Relaxed structures from a DFT study of Sn(NMe2)4 adsorbed on Ru(0001), with a full layer of H in fcc hollows

They can include metastable forms and reference structures, such as a clean host or a free molecule. Learned potentials proposed many of the starting structures, and made any amorphous part.

A slab (C8H40N4Ru64Sn), relaxed in vdW-DF2 with the first 32 atoms held:
117
Lattice="11.1785 0 0 -5.5893 9.6809 0 0 0 32.1222" pbc="T T F"
Ru 0 1.613 5.181
Ru 2.795 1.613 5.181
Ru 5.589 1.613 5.181
Ru 8.384 1.613 5.181
Ru -1.398 4.034 5.181
Ru 1.398 4.034 5.181
Ru 4.191 4.034 5.181
Ru 6.987 4.034 5.181
Ru -2.795 6.455 5.181
Ru 0 6.455 5.181
Ru 2.795 6.455 5.181
Ru 5.589 6.455 5.181
Ru -4.191 8.874 5.181
Ru -1.398 8.874 5.181
Ru 1.398 8.874 5.181
Ru 4.191 8.874 5.181
Ru 1.398 0.807 7.384
Ru 4.191 0.807 7.384
Ru 6.987 0.807 7.384
Ru 9.782 0.807 7.384
Ru 0 3.227 7.384
Ru 2.795 3.227 7.384
Ru 5.589 3.227 7.384
Ru 8.384 3.227 7.384
Ru -1.398 5.647 7.384
Ru 1.398 5.647 7.384
Ru 4.191 5.647 7.384
Ru 6.987 5.647 7.384
Ru -2.795 8.068 7.384
Ru 0 8.068 7.384
Ru 2.795 8.068 7.384
Ru 5.589 8.068 7.384
Ru -1.391 4.029 9.55
Ru 0.009 1.605 9.574
Ru 2.794 1.598 9.566
Ru 5.584 1.605 9.585
Ru 8.389 1.609 9.553
Ru 1.4 4.028 9.553
Ru 4.198 4.032 9.563
Ru 6.99 4.033 9.55
Ru 0.006 6.448 9.554
Ru -2.788 6.47 9.603
Ru 2.798 6.451 9.565
Ru 5.598 6.455 9.563
Ru -4.171 8.878 9.596
Ru -1.406 8.872 9.572
Ru 1.404 8.87 9.556
Ru 4.202 8.874 9.551
Ru 4.181 0.803 11.726
Ru 7.012 0.8 11.737
Ru 9.747 0.807 11.726
Ru 2.808 3.227 11.718
Ru 5.603 3.241 11.745
Ru 8.384 3.221 11.728
Ru -0.012 3.252 11.724
Ru -1.366 5.606 11.729
Ru 1.403 5.643 11.742
Ru 4.208 5.636 11.748
Ru 6.973 5.618 11.732
Ru 5.575 8.043 11.72
Ru 0.017 8.064 11.707
Ru 2.805 8.073 11.74
Ru 1.454 0.788 11.893
Ru -2.746 8.117 11.909
H 5.598 0.013 12.716
H 11.143 0.009 12.696
H 1.359 2.442 12.727
H 4.222 2.411 12.738
H -1.327 7.164 12.692
H 6.951 7.23 12.68
H 6.994 2.412 12.765
H 9.782 2.408 12.75
H 0.025 4.84 12.795
H 5.577 4.836 12.804
H -2.784 4.852 12.751
H 2.803 4.855 12.752
H 4.177 7.241 12.757
H 1.422 7.253 12.754
H 2.8 9.67 12.795
N -2.568 8.261 14.531
H -1.304 3.95 14.627
Sn 1.795 0.454 14.658
H 2.902 3.425 14.75
H -0.52 7.666 14.733
H 7.051 6.824 14.802
H 5.196 7.867 14.83
H -0.784 9.418 14.756
H -2.49 6.174 14.908
C -1.195 8.46 15.073
C -3.121 7.033 15.158
H 3.994 9.1 15.243
H 4.491 2.895 15.334
H 7.943 2.878 15.413
C 3.425 2.995 15.605
N -1.247 3.552 15.56
C 4.864 8.538 15.622
H 0.606 4.501 15.857
N 2.805 1.733 16.013
C 8.576 3.415 16.123
N -5.224 9.411 16.078
H -3.153 7.136 16.25
H -1.213 8.433 16.169
H 3.364 3.72 16.431
C -0.336 4.358 16.391
H 8.095 4.378 16.361
H 4.517 7.919 16.462
H -0.742 5.349 16.659
H 10.165 1.199 16.809
H 8.624 2.833 17.048
C -0.12 0.649 17.124
H 4.495 0.998 17.124
C 3.413 1.184 17.23
H -0.122 3.823 17.32
H 0.65 1.371 17.39
H 2.931 0.247 17.517
H 10.802 0.061 18.018
H 3.287 1.894 18.061

A slab (H16Ru64), relaxed in r2SCAN+rVV10 with the first 32 atoms held:
80
Lattice="10.788 0 0 -5.394 9.3427 0 0 0 24" pbc="T T F"
Ru 0 1.557 5
Ru 2.697 1.557 5
Ru 5.394 1.557 5
Ru 8.091 1.557 5
Ru -1.349 3.893 5
Ru 1.349 3.893 5
Ru 4.045 3.893 5
Ru 6.743 3.893 5
Ru -2.697 6.229 5
Ru 0 6.229 5
Ru 2.697 6.229 5
Ru 5.394 6.229 5
Ru -4.045 8.564 5
Ru -1.349 8.564 5
Ru 1.349 8.564 5
Ru 4.045 8.564 5
Ru 1.349 0.779 7.126
Ru 4.045 0.779 7.126
Ru 6.743 0.779 7.126
Ru 9.44 0.779 7.126
Ru 0 3.114 7.126
Ru 2.697 3.114 7.126
Ru 5.394 3.114 7.126
Ru 8.091 3.114 7.126
Ru -1.349 5.45 7.126
Ru 1.349 5.45 7.126
Ru 4.045 5.45 7.126
Ru 6.743 5.45 7.126
Ru -2.697 7.786 7.126
Ru 0 7.786 7.126
Ru 2.697 7.786 7.126
Ru 5.394 7.786 7.126
Ru 0.005 1.555 9.232
Ru 2.702 1.554 9.233
Ru 5.399 1.555 9.232
Ru 8.096 1.555 9.232
Ru -1.344 3.89 9.232
Ru 1.353 3.89 9.232
Ru 4.051 3.89 9.232
Ru 6.747 3.89 9.232
Ru -2.692 6.226 9.232
Ru 0.005 6.226 9.232
Ru 2.702 6.226 9.232
Ru 5.399 6.226 9.232
Ru -4.04 8.562 9.232
Ru -1.343 8.562 9.232
Ru 1.353 8.562 9.232
Ru 4.051 8.562 9.232
Ru 1.356 0.774 11.337
Ru 4.053 0.774 11.337
Ru 6.75 0.774 11.337
Ru 9.447 0.774 11.337
Ru 0.008 3.11 11.337
Ru 2.705 3.11 11.337
Ru 5.402 3.11 11.337
Ru 8.099 3.11 11.337
Ru -1.341 5.446 11.337
Ru 1.356 5.446 11.337
Ru 4.053 5.446 11.337
Ru 6.75 5.446 11.337
Ru -2.689 7.782 11.337
Ru 0.008 7.781 11.337
Ru 2.705 7.782 11.337
Ru 5.402 7.781 11.337
H -1.338 2.33 12.373
H 1.359 2.33 12.373
H 4.056 2.33 12.373
H 6.753 2.33 12.373
H -2.687 4.666 12.373
H 0.01 4.666 12.373
H 2.707 4.666 12.373
H 5.404 4.666 12.373
H -4.035 7.002 12.373
H -1.338 7.001 12.373
H 1.359 7.001 12.373
H 4.056 7.002 12.373
H -5.384 9.337 12.373
H -2.687 9.337 12.373
H 0.01 9.337 12.373
H 2.707 9.337 12.373
